Relaxed structures: Sb2Te3 on WS2

In the stack, the two sheets are strained by up to about 3% to share a cell.

The stack (S14Sb8Te12W7), relaxed in r2SCAN+rVV10:
41
Lattice="8.461 0 0 4.2305 7.3274 0 0 0 28.0274" pbc="T T F"
S 3.626 0.698 7.009
S 9.067 1.744 7.006
S 6.043 2.792 7.008
S 3.022 3.837 7.009
S 8.461 4.886 7.01
S 5.439 5.931 7.007
S 10.878 6.979 7.005
W 5.438 1.049 8.562
W 2.418 2.093 8.564
W 7.858 3.14 8.563
W 4.834 4.186 8.565
W 10.274 5.234 8.563
W 7.251 6.281 8.565
W 4.23 7.327 8.558
S 3.626 0.698 10.123
S 9.066 1.738 10.112
S 6.048 2.792 10.12
S 3.02 3.839 10.124
S 8.462 4.885 10.122
S 5.434 5.931 10.117
S 10.879 6.984 10.108
Te 4.538 2.613 13.63
Te 8.768 2.62 13.637
Te 6.663 6.278 13.633
Te 10.887 6.267 13.639
Sb 0.31 0.169 15.353
Sb 4.537 0.169 15.351
Sb 2.425 3.835 15.352
Sb 6.657 3.833 15.35
Te 2.426 1.389 17.336
Te 6.657 1.392 17.336
Te 4.54 5.056 17.336
Te 8.771 5.055 17.336
Sb 4.54 2.612 19.326
Sb 8.77 2.612 19.325
Sb 6.655 6.277 19.324
Sb 10.887 6.276 19.325
Te 0.31 0.17 21.038
Te 4.541 0.17 21.037
Te 2.426 3.834 21.037
Te 6.656 3.833 21.037
